Relaxed surfaces of Mo2NiP (C2/m)

Miller indices refer to the conventional cell with roughly a = 11.3 Å, b = 8.5 Å, c = 4.8 Å, beta = 113.4°. A slab's termination, or an adsorbate's site, needn't be the most stable one. Unless it was free, the lattice is the bulk crystal's, which may come from another functional.

A (110) slab with N added as an adsorbate (32 Mo, 1 N, 16 Ni and 16 P atoms), relaxed in r2SCAN with the first 33 atoms held:
65
Lattice="7.0496 0 0 -3.0647 9.0285 0 0 0 27.6818" pbc="T T F"
Mo 1.821 1.54 6.288
P -0.458 2.086 6.962
P -1.93 6.577 7.092
Mo 5.308 4.153 7.236
Mo 3.772 8.683 7.166
Mo 4.271 1.19 7.316
P 3.029 3.358 7.282
Ni -0.632 8.363 7.309
Ni 0.887 3.884 7.42
Mo 2.791 5.751 7.427
P 1.479 7.799 7.463
Mo 1.634 1.598 8.745
Mo 0.11 6.097 8.716
Mo 6.185 0.894 9.321
Ni 4.112 2.759 9.272
Ni -2.046 8.036 9.284
Ni -0.529 3.517 9.356
Mo 4.61 5.428 9.352
Ni 2.616 7.268 9.387
Mo 3.523 0.06 9.775
Mo 1.973 4.571 9.771
P -0.968 7.183 10.932
P 0.594 2.689 11.005
P 3.991 3.943 11.219
P 2.467 8.46 11.235
Ni 2.674 2.145 11.28
Ni 1.094 6.658 11.294
Mo 0.832 0.278 11.54
Mo -0.715 4.778 11.586
Mo 5.3 1.932 11.677
Mo 3.742 6.42 11.744
Mo 3.533 0.013 12.586
Mo 1.984 4.501 12.596
Mo -1.27 7.136 13.403
Mo 0.218 2.579 13.501
Mo 3.172 8.767 13.606
Mo 4.68 4.24 13.657
Ni 2.86 2.349 13.885
P -0.006 5.088 13.913
Ni 1.384 6.877 13.884
P 1.529 0.571 13.974
P 4.94 1.822 14.202
P 3.444 6.355 14.261
Mo 1.996 4.447 15.409
Mo 0.487 8.96 15.43
Ni -0.208 6.276 15.734
Mo -0.685 3.63 15.84
Mo -2.157 8.101 15.82
Ni 6.079 1.012 15.861
Ni 1.437 1.773 15.92
Ni 4.455 5.489 15.955
Mo 3.873 2.904 16.425
Mo 2.361 7.399 16.473
P 0.935 5.668 17.53
Mo -0.273 7.764 17.728
Ni 4.686 0.568 17.797
P 2.546 1.129 17.837
Mo 0.273 0.267 17.95
Mo 1.267 3.283 18.011
Mo -1.315 4.742 18.001
Ni 3.061 5.159 18.049
P 6.078 2.318 18.135
P 4.449 6.884 18.066
Mo 3.827 2.89 18.984
N 2.368 3.984 19.434

A (110) slab with N added as an adsorbate (32 Mo, 1 N, 16 Ni and 16 P atoms), relaxed in r2SCAN with the first 33 atoms held:
65
Lattice="7.0496 0 0 -3.0647 9.0285 0 0 0 27.6818" pbc="T T F"
Mo 1.821 1.54 6.288
P -0.458 2.086 6.962
P -1.93 6.577 7.092
Mo 5.308 4.153 7.236
Mo 3.772 8.683 7.166
Mo 4.271 1.19 7.316
P 3.029 3.358 7.282
Ni -0.632 8.363 7.309
Ni 0.887 3.884 7.42
Mo 2.791 5.751 7.427
P 1.479 7.799 7.463
Mo 1.634 1.598 8.745
Mo 0.11 6.097 8.716
Mo 6.185 0.894 9.321
Ni 4.112 2.759 9.272
Ni -2.046 8.036 9.284
Ni -0.529 3.517 9.356
Mo 4.61 5.428 9.352
Ni 2.616 7.268 9.387
Mo 3.523 0.06 9.775
Mo 1.973 4.571 9.771
P -0.968 7.183 10.932
P 0.594 2.689 11.005
P 3.991 3.943 11.219
P 2.467 8.46 11.235
Ni 2.674 2.145 11.28
Ni 1.094 6.658 11.294
Mo 0.832 0.278 11.54
Mo -0.715 4.778 11.586
Mo 5.3 1.932 11.677
Mo 3.742 6.42 11.744
Mo 3.533 0.013 12.586
Mo 1.984 4.501 12.596
Mo -1.28 7.133 13.426
Mo 0.215 2.598 13.479
Mo 3.161 8.766 13.603
Mo 4.681 4.233 13.671
P 1.533 0.579 13.929
Ni 2.861 2.36 13.871
P -0.009 5.1 13.93
Ni 1.378 6.877 13.904
P 4.936 1.814 14.202
P 3.441 6.348 14.281
Mo 1.969 4.422 15.431
Mo 0.469 8.953 15.421
Ni 1.338 1.756 15.817
Mo -0.675 3.609 15.819
Ni -0.178 6.234 15.814
Mo -2.162 8.139 15.789
Ni 5.98 0.953 15.898
Ni 4.458 5.459 15.983
Mo 3.815 2.842 16.447
Mo 2.302 7.375 16.481
P 0.976 5.663 17.704
Ni 4.513 0.578 17.842
Mo -0.364 7.827 17.762
Mo 0.388 0.43 17.939
P 5.96 2.348 17.93
Mo 1.348 3.162 17.867
P 4.348 7.018 17.899
Mo -1.321 4.906 18.118
Ni 3.08 5.201 18.138
P 2.506 1.028 18.82
Mo 3.87 2.976 19.018
N 4.39 4.715 19.52

A (110) slab with O added as an adsorbate (32 Mo, 16 Ni, 1 O and 16 P atoms), relaxed in r2SCAN with the first 33 atoms held:
65
Lattice="7.0496 0 0 -3.0647 9.0285 0 0 0 27.6818" pbc="T T F"
Mo 1.821 1.54 6.288
P -0.458 2.086 6.962
P -1.93 6.577 7.092
Mo 5.308 4.153 7.236
Mo 3.772 8.683 7.166
Mo 4.271 1.19 7.316
P 3.029 3.358 7.282
Ni -0.632 8.363 7.309
Ni 0.887 3.884 7.42
Mo 2.791 5.751 7.427
P 1.479 7.799 7.463
Mo 1.634 1.598 8.745
Mo 0.11 6.097 8.716
Mo 6.185 0.894 9.321
Ni 4.112 2.759 9.272
Ni -2.046 8.036 9.284
Ni -0.529 3.517 9.356
Mo 4.61 5.428 9.352
Ni 2.616 7.268 9.387
Mo 3.523 0.06 9.775
Mo 1.973 4.571 9.771
P -0.968 7.183 10.932
P 0.594 2.689 11.005
P 3.991 3.943 11.219
P 2.467 8.46 11.235
Ni 2.674 2.145 11.28
Ni 1.094 6.658 11.294
Mo 0.832 0.278 11.54
Mo -0.715 4.778 11.586
Mo 5.3 1.932 11.677
Mo 3.742 6.42 11.744
Mo 3.533 0.013 12.586
Mo 1.984 4.501 12.596
Mo -1.281 7.125 13.435
Mo 0.207 2.592 13.509
Mo 3.171 8.761 13.592
Mo 4.669 4.236 13.661
Ni 2.841 2.356 13.887
Ni 1.363 6.882 13.896
P 1.523 0.566 13.962
P -0.014 5.076 13.956
P 4.931 1.808 14.166
P 3.426 6.365 14.245
Mo 2.022 4.433 15.422
Mo 0.497 8.971 15.423
Ni 6.058 0.989 15.827
Ni -0.153 6.276 15.801
Mo -2.147 8.123 15.831
Ni 1.399 1.763 15.888
Mo -0.657 3.615 15.897
Ni 4.504 5.521 15.903
Mo 3.891 2.902 16.299
Mo 2.351 7.442 16.465
P 0.994 5.76 17.727
Mo -0.317 7.832 17.749
Ni 4.645 0.667 17.777
Mo 0.274 0.409 17.935
Mo 1.245 3.327 17.876
Ni 3.117 5.117 17.859
P 2.553 1.257 17.995
Mo -1.305 4.887 18.018
P 4.393 6.979 18.072
P 5.961 2.44 18.23
Mo 3.782 3.02 19.202
O 3.607 3.179 20.871

A (110) slab with O added as an adsorbate (32 Mo, 16 Ni, 1 O and 16 P atoms), relaxed in r2SCAN with the first 33 atoms held:
65
Lattice="7.0496 0 0 -3.0647 9.0285 0 0 0 27.6818" pbc="T T F"
Mo 1.821 1.54 6.288
P -0.458 2.086 6.962
P -1.93 6.577 7.092
Mo 5.308 4.153 7.236
Mo 3.772 8.683 7.166
Mo 4.271 1.19 7.316
P 3.029 3.358 7.282
Ni -0.632 8.363 7.309
Ni 0.887 3.884 7.42
Mo 2.791 5.751 7.427
P 1.479 7.799 7.463
Mo 1.634 1.598 8.745
Mo 0.11 6.097 8.716
Mo 6.185 0.894 9.321
Ni 4.112 2.759 9.272
Ni -2.046 8.036 9.284
Ni -0.529 3.517 9.356
Mo 4.61 5.428 9.352
Ni 2.616 7.268 9.387
Mo 3.523 0.06 9.775
Mo 1.973 4.571 9.771
P -0.968 7.183 10.932
P 0.594 2.689 11.005
P 3.991 3.943 11.219
P 2.467 8.46 11.235
Ni 2.674 2.145 11.28
Ni 1.094 6.658 11.294
Mo 0.832 0.278 11.54
Mo -0.715 4.778 11.586
Mo 5.3 1.932 11.677
Mo 3.742 6.42 11.744
Mo 3.533 0.013 12.586
Mo 1.984 4.501 12.596
Mo -1.289 7.128 13.433
Mo 0.21 2.596 13.496
Mo 3.16 8.767 13.611
Mo 4.685 4.23 13.654
P 1.525 0.568 13.941
Ni 2.853 2.356 13.882
P -0.013 5.095 13.928
Ni 1.365 6.883 13.898
P 4.928 1.817 14.208
P 3.426 6.344 14.257
Mo 1.966 4.421 15.399
Mo 0.469 8.945 15.4
Ni 1.354 1.753 15.832
Ni -0.179 6.242 15.806
Mo -2.18 8.114 15.823
Ni 5.999 0.97 15.893
Mo -0.658 3.631 15.851
Ni 4.494 5.48 15.934
Mo 3.822 2.881 16.474
Mo 2.301 7.402 16.458
P 0.922 5.715 17.719
Mo -0.377 7.842 17.741
Ni 4.507 0.587 17.818
Ni 3.006 5.111 17.793
P 5.953 2.312 17.913
Mo 1.256 3.195 17.872
Mo 0.385 0.372 17.952
P 4.313 6.939 18.006
Mo -1.339 4.914 18.136
P 2.532 1.161 18.625
Mo 3.946 3.079 19.048
O 4.98 4.381 19.916

A (110) slab with O added as an adsorbate (32 Mo, 16 Ni, 1 O and 16 P atoms), relaxed in r2SCAN with the first 33 atoms held:
65
Lattice="7.0496 0 0 -3.0647 9.0285 0 0 0 27.6818" pbc="T T F"
Mo 1.821 1.54 6.288
P -0.458 2.086 6.962
P -1.93 6.577 7.092
Mo 5.308 4.153 7.236
Mo 3.772 8.683 7.166
Mo 4.271 1.19 7.316
P 3.029 3.358 7.282
Ni -0.632 8.363 7.309
Ni 0.887 3.884 7.42
Mo 2.791 5.751 7.427
P 1.479 7.799 7.463
Mo 1.634 1.598 8.745
Mo 0.11 6.097 8.716
Mo 6.185 0.894 9.321
Ni 4.112 2.759 9.272
Ni -2.046 8.036 9.284
Ni -0.529 3.517 9.356
Mo 4.61 5.428 9.352
Ni 2.616 7.268 9.387
Mo 3.523 0.06 9.775
Mo 1.973 4.571 9.771
P -0.968 7.183 10.932
P 0.594 2.689 11.005
P 3.991 3.943 11.219
P 2.467 8.46 11.235
Ni 2.674 2.145 11.28
Ni 1.094 6.658 11.294
Mo 0.832 0.278 11.54
Mo -0.715 4.778 11.586
Mo 5.3 1.932 11.677
Mo 3.742 6.42 11.744
Mo 3.533 0.013 12.586
Mo 1.984 4.501 12.596
Mo -1.275 7.134 13.407
Mo 0.218 2.579 13.508
Mo 4.676 4.244 13.649
Mo 3.173 8.766 13.601
Ni 2.857 2.353 13.888
P -0.008 5.083 13.921
Ni 1.381 6.877 13.877
P 1.532 0.57 13.971
P 4.939 1.828 14.195
P 3.439 6.356 14.26
Mo 1.997 4.439 15.42
Mo 0.494 8.973 15.43
Ni -0.206 6.289 15.726
Ni 6.071 0.999 15.844
Mo -2.159 8.1 15.819
Ni 1.427 1.772 15.915
Mo -0.661 3.626 15.863
Ni 4.458 5.488 15.955
Mo 3.898 2.911 16.421
Mo 2.357 7.406 16.465
P 0.897 5.688 17.535
Mo -0.303 7.782 17.727
Ni 4.69 0.588 17.796
P 2.546 1.148 17.83
Mo 0.266 0.293 17.943
Mo 1.237 3.285 17.972
Mo -1.358 4.745 18.024
Ni 3.003 5.179 17.997
P 4.418 6.9 18.075
P 6.056 2.332 18.244
Mo 3.777 2.947 18.932
O 2.312 4.055 19.523

A (110) slab (32 Mo, 16 Ni and 16 P atoms), relaxed in r2SCAN with the first 33 atoms held:
64
Lattice="7.0496 0 0 -3.0647 9.0285 0 0 0 27.6818" pbc="T T F"
Mo 1.821 1.54 6.288
P -0.458 2.086 6.962
P -1.93 6.577 7.092
Mo 5.308 4.153 7.236
Mo 3.772 8.683 7.166
Mo 4.271 1.19 7.316
P 3.029 3.358 7.282
Ni -0.632 8.363 7.309
Ni 0.887 3.884 7.42
Mo 2.791 5.751 7.427
P 1.479 7.799 7.463
Mo 1.634 1.598 8.745
Mo 0.11 6.097 8.716
Mo 6.185 0.894 9.321
Ni 4.112 2.759 9.272
Ni -2.046 8.036 9.284
Ni -0.529 3.517 9.356
Mo 4.61 5.428 9.352
Ni 2.616 7.268 9.387
Mo 3.523 0.06 9.775
Mo 1.973 4.571 9.771
P -0.968 7.183 10.932
P 0.594 2.689 11.005
P 3.991 3.943 11.219
P 2.467 8.46 11.235
Ni 2.674 2.145 11.28
Ni 1.094 6.658 11.294
Mo 0.832 0.278 11.54
Mo -0.715 4.778 11.586
Mo 5.3 1.932 11.677
Mo 3.742 6.42 11.744
Mo 3.533 0.013 12.586
Mo 1.984 4.501 12.596
Mo -1.29 7.122 13.436
Mo 0.215 2.581 13.503
Mo 4.685 4.233 13.643
Mo 3.166 8.763 13.597
Ni 2.84 2.367 13.901
P -0.016 5.081 13.946
Ni 1.356 6.883 13.889
P 1.525 0.569 13.963
P 4.919 1.821 14.175
P 3.418 6.356 14.249
Mo 1.99 4.452 15.409
Mo 0.474 8.968 15.412
Ni 6.042 0.998 15.828
Ni -0.168 6.272 15.795
Mo -2.165 8.111 15.828
Ni 1.401 1.754 15.91
Mo -0.673 3.618 15.86
Ni 4.494 5.505 15.899
Mo 3.879 2.912 16.437
Mo 2.34 7.444 16.468
P 0.971 5.74 17.721
Ni 4.625 0.625 17.762
Mo -0.34 7.788 17.755
Mo 0.207 0.356 17.946
P 2.484 1.152 17.902
Mo 1.244 3.321 17.865
Ni 3.082 5.174 17.872
Mo -1.323 4.856 18.016
P 4.382 6.96 18.09
P 5.973 2.423 18.212
Mo 3.696 2.968 18.895
